Relaxed surfaces of GaAsO4 (Pnma)

Miller indices refer to the conventional cell with roughly a = 9.0 Å, b = 6.2 Å, c = 4.8 Å. A slab's termination, or an adsorbate's site, needn't be the most stable one. Unless it was free, the lattice is the bulk crystal's, which may come from another functional.

A (110) slab (8 As, 8 Ga and 32 O atoms), relaxed in r2SCAN+rVV10 with the first 24 atoms held:
48
Lattice="4.7491 0 0 0 10.9154 0 0 0 23.2131" pbc="T T F"
O 3.244 0.806 9.546
O 3.287 3.695 9.632
O 4.296 9.072 9.69
O 3.88 6.453 9.812
As 0.145 3.231 9.962
Ga 0 0 10.318
Ga 2.375 5.458 10.318
As 4.604 7.685 10.675
O 0.869 4.463 10.825
O 0.453 1.843 10.947
O 1.462 7.22 11.005
O 1.505 10.109 11.091
O 3.88 8.093 12.123
O 3.837 0.067 12.209
O 2.827 5.444 12.266
O 3.244 2.824 12.388
As 2.23 10.518 12.538
Ga 0 1.829 12.895
Ga 2.375 7.287 12.895
As 2.519 4.056 13.251
O 1.505 0.834 13.401
O 1.922 9.13 13.524
O 0.912 3.592 13.581
O 0.869 6.48 13.667
O 2.415 4.966 6.551
O 1.35 7.98 7.027
O 2.751 1.836 7.103
O 3.766 7.157 7.236
O 3.391 10.12 7.16
As 2.221 6.532 7.338
Ga 4.554 8.803 7.722
Ga 2.377 3.527 7.759
As 2.582 0.409 8.038
O 0.734 2.968 8.42
O 1.011 10.772 8.39
O 1.536 5.831 8.708
O 3.911 1.456 14.505
O 3.109 4.318 14.793
O 3.386 7.43 14.823
As 0.208 6.878 15.175
Ga 0.003 3.76 15.455
Ga 2.179 9.399 15.491
As 4.596 0.754 15.875
O 1.392 0.129 15.977
O 0.376 5.451 16.111
O 1.016 8.083 16.053
O 3.724 10.223 16.187
O 0.04 2.321 16.662

A (110) slab (8 As, 8 Ga and 32 O atoms), relaxed in r2SCAN+rVV10 with the first 24 atoms held:
48
Lattice="4.7491 0 0 0 10.9154 0 0 0 25.277" pbc="T T F"
O 3.88 4.435 10.578
O 2.827 1.785 10.722
O 3.837 7.324 10.664
O 3.244 10.081 10.844
As 2.23 6.859 10.994
Ga 2.375 3.629 11.35
Ga 0 9.086 11.35
As 2.519 0.398 11.707
O 1.505 8.091 11.857
O 1.922 5.472 11.979
O 0.912 10.849 12.036
O 0.869 2.822 12.123
O 3.244 0.806 13.154
O 3.287 3.695 13.241
O 4.296 9.072 13.298
O 3.88 6.453 13.42
As 0.145 3.231 13.57
Ga 0 0 13.927
Ga 2.375 5.458 13.927
As 4.604 7.685 14.283
O 0.869 4.463 14.433
O 0.453 1.843 14.556
O 1.462 7.22 14.613
O 1.505 10.109 14.699
O 1.056 9.464 6.809
O 3.644 10.871 7.985
As 0.477 10.276 8.074
O 3.864 2.875 8.207
O 4.363 5.551 8.166
Ga 2.915 1.418 8.806
O 1.227 0.666 8.902
Ga 0.021 7.136 8.979
As 4.613 4.104 9.1
O 0.357 8.967 9.34
O 1.445 3.696 9.49
O 1.703 6.55 9.452
O 4.078 7.994 15.825
O 3.82 10.848 15.787
O 2.732 5.577 15.937
As 2.239 10.44 16.177
Ga 2.395 7.407 16.298
O 3.602 2.963 16.375
Ga 0.54 2.211 16.471
O 1.489 0.754 17.07
O 1.989 8.993 17.111
As 2.852 4.268 17.203
O 1.269 3.673 17.292
O 3.431 5.08 18.468

A (011) slab (12 As, 12 Ga and 48 O atoms), relaxed in r2SCAN+rVV10 with the first 30 atoms held:
72
Lattice="7.9048 0 0 0 8.9002 0 0 0 25.7694" pbc="T T F"
O 2.142 5.49 10.766
O 6.094 7.86 10.766
Ga 0 0 10.986
Ga 3.952 4.45 10.986
O 1.811 1.04 11.206
O 5.763 3.41 11.206
O 7.513 5.555 11.779
O 3.56 7.796 11.779
As 1.176 6.059 12.051
As 5.128 7.291 12.051
O 7.13 1.105 12.288
O 3.178 3.346 12.288
O 4.943 5.589 12.298
O 0.991 7.761 12.298
Ga 2.526 0 12.885
Ga 6.478 4.45 12.885
O 4.061 1.139 13.472
O 0.108 3.311 13.472
O 1.874 5.555 13.482
O 5.826 7.796 13.482
As 7.828 1.609 13.718
As 3.876 2.841 13.718
O 1.491 1.105 13.99
O 5.444 3.346 13.99
O 7.193 5.49 14.563
O 3.241 7.86 14.563
Ga 5.052 0 14.783
Ga 1.099 4.45 14.783
O 6.862 1.04 15.003
O 2.91 3.41 15.003
O 4.96 5.709 6.805
O 0.924 7.656 6.976
O 6.285 7.938 7.925
O 2.432 5.504 8.023
As 4.094 5.901 8.134
As 7.711 7.127 8.149
Ga 2.135 8.309 8.182
O 2.085 1.209 8.427
O 5.659 3.103 8.424
O 7.656 5.508 8.511
O 3.82 7.741 8.494
Ga 1.313 4.632 9.206
Ga 5.336 8.813 9.254
O 0.728 7.825 9.522
O 6.863 1.083 9.724
As 6.551 2.835 9.742
O 2.885 3.371 9.709
O 4.677 5.58 9.693
As 2.718 1.704 9.91
O 0.297 3.269 9.9
O 4.263 1.11 10.146
O 4.741 5.56 15.623
As 6.286 6.155 15.859
O 0.803 7.719 15.869
O 2.141 5.533 16.046
As 2.453 7.285 16.027
O 4.327 1.13 16.076
O 6.119 7.821 16.06
O 0.371 3.375 16.247
Ga 3.668 4.363 16.515
Ga 7.691 0.182 16.563
O 1.348 1.058 17.258
O 5.184 3.291 17.275
O 6.919 5.659 17.342
O 3.345 7.553 17.345
As 4.91 1.451 17.636
As 1.293 2.677 17.62
Ga 6.869 3.859 17.588
O 6.572 1.054 17.747
O 2.719 3.488 17.844
O 0.175 3.205 18.793
O 4.044 1.259 18.964

A (210) slab (12 As, 12 Ga and 48 O atoms), relaxed in r2SCAN+rVV10 with the first 30 atoms held:
72
Lattice="4.7491 0 0 0 15.4577 0 0 0 24.8982" pbc="T T F"
Ga 2.375 2.562 10.63
O 1.922 4.51 10.608
Ga 0 10.291 10.63
O 0.453 12.238 10.608
O 2.827 0.615 10.651
O 4.296 8.344 10.651
O 0.869 2.059 11.627
O 3.88 5.915 11.64
O 1.505 9.788 11.627
O 3.244 13.643 11.64
As 4.604 7.364 12.043
As 2.519 15.093 12.043
O 3.287 3.255 12.39
Ga 2.375 5.146 12.449
O 3.837 10.984 12.39
Ga 0 12.874 12.449
O 1.462 7.036 12.508
O 0.912 14.765 12.508
As 0.145 2.927 12.855
As 2.23 10.656 12.855
O 3.244 0.503 13.272
O 0.869 4.377 13.258
O 3.88 8.232 13.272
O 1.505 12.105 13.258
O 0.453 1.947 14.247
O 1.922 9.676 14.247
Ga 0 0 14.268
O 2.827 5.782 14.29
Ga 2.375 7.729 14.268
O 4.296 13.51 14.29
O 4.253 2.169 6.998
O 2.544 11.223 7.105
O 2.202 14.786 7.169
Ga 2.146 13 7.475
O 3.182 8.644 7.866
O 0.348 12.635 7.907
O 1.111 4.305 7.996
As 0.149 2.781 8.328
As 2.439 10.096 8.381
O 3.394 5.831 8.597
Ga 1.971 0.032 8.82
Ga 4.149 7.526 8.926
O 0.869 9.751 8.883
O 1.535 1.904 8.952
As 1.872 5.355 9.107
O 2.895 13.41 9.206
O 1.078 6.821 9.256
As 4.567 13.268 9.362
O 3.95 3.16 9.661
O 3.222 10.763 9.705
O 0.44 14.804 9.657
O 2.815 3.216 15.241
O 0.848 7.257 15.194
O 1.575 14.86 15.237
As 2.193 4.752 15.536
O 3.452 11.199 15.642
O 0.52 4.61 15.692
As 4.247 12.665 15.791
O 3.91 0.658 15.946
O 3.244 8.269 16.015
Ga 1.774 10.494 15.972
Ga 4.346 2.53 16.078
O 1.02 12.189 16.301
As 0.064 7.924 16.517
As 2.524 15.239 16.571
O 3.486 13.715 16.902
O 2.723 5.385 16.992
O 0.808 9.376 17.033
Ga 4.52 5.02 17.423
O 4.576 3.234 17.729
O 0.17 6.797 17.794
O 1.879 0.393 17.9

A (201) slab (16 As, 16 Ga and 64 O atoms), relaxed in r2SCAN+rVV10:
96
Lattice="6.3192 0 0 0 13.0165 0 0 0 26.929" pbc="T T F"
O 5.401 7.643 6.164
O 2.576 7.434 6.669
O 3.745 9.814 6.802
As 4.18 8.183 7.046
O 0.362 5.571 7.724
As 1.805 6.394 7.847
O 4.631 12.399 7.905
O 1.601 2.875 7.983
Ga 3.412 11.068 8.024
O 3.025 5.295 8.06
O 4.633 2.133 8.281
O 1.687 11.773 8.306
Ga 3.198 3.443 8.635
Ga 0.212 3.781 8.627
O 4.48 8.071 8.79
O 1.55 7.694 9.015
As 4.672 0.622 9.067
O 4.866 4.437 9.251
O 0.054 10.032 9.737
O 2.892 10.094 9.73
As 1.407 11.007 9.785
O 3.304 0.379 10.021
O 6.086 0.382 9.951
Ga 6.17 8.174 9.966
Ga 3.071 8.158 10.243
O 0.263 3.201 10.451
O 3.086 3.154 10.51
O 6.129 6.409 10.497
As 4.745 5.472 10.617
O 3.301 6.305 10.571
As 1.648 2.937 11.322
O 4.679 8.744 11.275
O 1.475 11.843 11.277
O 1.609 8.338 11.567
O 4.683 11.615 11.663
Ga 3.149 0.008 11.841
Ga 6.285 0.057 11.801
O 1.585 1.344 11.959
O 4.79 4.7 12.129
O 4.723 1.096 12.384
O 1.639 4.321 12.359
As 4.701 10.068 12.388
As 1.608 7.519 13.076
O 0.198 6.64 13.209
O 3.031 6.664 13.258
O 3.307 9.889 13.286
O 6.119 9.905 13.254
Ga 0.052 4.765 13.459
Ga 3.211 4.786 13.47
O 0.147 12.678 13.643
O 3.357 2.911 13.72
O 6.19 2.887 13.671
O 2.96 12.662 13.675
As 4.767 2.032 13.853
O 1.564 8.455 14.545
As 1.542 12.5 14.541
O 4.799 5.231 14.57
O 1.631 4.851 14.8
O 4.744 8.207 14.97
Ga 3.126 9.494 15.128
Ga 6.308 9.543 15.088
O 1.523 10.952 15.266
O 4.769 1.213 15.362
As 4.808 6.614 15.607
O 1.52 0.807 15.654
O 4.634 10.724 15.652
As 1.585 4.079 16.312
O 2.969 3.143 16.432
O 0.141 3.246 16.358
O 6.245 6.397 16.419
O 3.423 6.35 16.478
Ga 6.231 1.393 16.686
O 0.145 9.172 16.908
Ga 3.01 1.377 16.963
O 2.926 9.169 16.978
As 4.567 11.56 17.144
O 3.214 12.535 17.192
O 6.052 12.473 17.199
O 1.707 5.114 17.678
O 4.709 1.857 17.914
As 1.512 8.929 17.862
O 1.32 1.48 18.139
Ga 3.372 5.77 18.302
Ga 0.038 6.108 18.294
O 1.473 7.418 18.648
O 4.847 10.795 18.623
O 6.185 4.256 18.869
O 4.761 6.676 18.946
Ga 0.252 11.499 18.905
O 1.472 10.169 19.024
As 4.965 3.157 19.082
O 3.521 3.98 19.205
As 1.021 1.368 19.883
O 0.585 12.754 20.127
O 5.736 2.117 20.26
O 2.241 1.908 20.765

A (100) slab (8 As, 8 Ga and 32 O atoms), relaxed in r2SCAN+rVV10:
48
Lattice="4.7491 0 0 0 6.3192 0 0 0 31.7404" pbc="T T F"
O 3.892 1.341 7.904
O 1.374 2.634 7.992
O 3.179 4.686 8.051
Ga 3.15 2.911 8.344
O 1.385 6.158 8.359
As 0.647 1.281 8.663
As 2.42 5.1 9.566
O 3.217 3.474 10.195
O 3.243 0.009 10.339
O 0.586 1.594 10.35
O 0.931 4.792 10.417
Ga 4.738 3.26 11.355
Ga 4.709 0.049 11.501
O 3.798 1.665 12.424
O 1.458 3.055 12.529
O 1.48 0.207 12.586
O 4.253 4.779 12.556
As 2.199 1.65 13.031
As 4.601 4.778 14.259
O 1.924 1.647 14.74
O 3.878 6.205 14.745
O 3.881 3.368 14.779
O 1.458 4.782 14.83
Ga 2.378 0.057 15.858
Ga 2.371 3.217 15.883
O 3.291 1.623 16.91
O 0.868 0.208 16.961
O 0.871 3.045 16.996
O 2.825 4.807 17
As 0.148 1.619 17.481
As 2.55 4.809 18.709
O 0.496 1.62 19.184
O 3.269 3.367 19.154
O 3.291 6.214 19.212
O 0.951 4.825 19.317
Ga 0.04 3.208 20.24
Ga 0.011 0.1 20.385
O 3.818 1.632 21.323
O 1.506 3.169 21.402
O 4.163 4.753 21.391
O 1.532 0.314 21.546
As 2.329 1.941 22.175
As 4.103 4.44 23.077
O 3.364 2.999 23.382
Ga 1.599 6.071 23.397
O 1.57 1.526 23.689
O 3.375 5.794 23.749
O 0.857 4.5 23.837

A (110) slab (12 As, 12 Ga and 48 O atoms), relaxed in r2SCAN+rVV10 with the first 34 atoms held:
72
Lattice="4.7491 0 0 0 10.9154 0 0 0 28.3657" pbc="T T F"
As 4.604 7.685 10.675
O 0.869 4.463 10.825
O 0.453 1.843 10.947
O 1.462 7.22 11.005
O 1.505 10.109 11.091
O 3.88 8.093 12.123
O 3.837 0.067 12.209
O 2.827 5.444 12.266
O 3.244 2.824 12.388
As 2.23 10.518 12.538
Ga 0 1.829 12.895
Ga 2.375 7.287 12.895
As 2.519 4.056 13.251
O 1.505 0.834 13.401
O 1.922 9.13 13.524
O 0.912 3.592 13.581
O 0.869 6.48 13.667
O 3.244 4.465 14.699
O 4.296 1.815 14.842
O 3.287 7.353 14.785
O 3.88 10.111 14.964
As 0.145 6.889 15.115
Ga 0 3.658 15.471
Ga 2.375 9.116 15.471
As 4.604 0.427 15.827
O 0.869 8.121 15.978
O 0.453 5.501 16.1
O 1.505 2.852 16.243
O 1.462 10.879 16.157
O 3.88 0.836 17.275
O 3.837 3.725 17.361
O 2.827 9.102 17.418
O 3.244 6.482 17.54
As 2.23 3.261 17.691
O 2.277 4.823 6.531
O 1.319 7.816 6.786
O 2.88 1.783 6.983
O 3.553 10.003 7.012
O 3.727 6.931 7.178
As 2.147 6.393 7.265
Ga 4.531 8.531 7.587
Ga 2.414 3.409 7.747
As 2.8 0.336 7.878
O 1.219 10.801 8.272
O 0.78 2.891 8.441
O 1.475 5.897 8.71
O 3.499 0.692 9.371
O 3.284 3.742 9.493
O 4.555 8.932 9.478
O 3.864 6.423 9.892
Ga 0.337 0.039 9.997
As 0.14 3.245 9.955
Ga 2.306 5.547 10.354
Ga 4.68 5.398 18.012
As 2.515 7.7 18.41
Ga 2.712 10.906 18.368
O 1.489 4.522 18.474
O 2.181 2.013 18.888
O 0.91 7.203 18.873
O 1.125 10.253 18.994
O 3.85 5.049 19.656
O 3.154 8.054 19.924
O 3.594 0.144 20.094
As 0.426 10.61 20.488
Ga 0.039 7.537 20.618
Ga 2.156 2.414 20.778
As 4.521 4.552 21.101
O 1.352 4.014 21.188
O 1.179 0.943 21.353
O 0.505 9.162 21.383
O 3.694 3.129 21.58
O 4.652 6.122 21.835
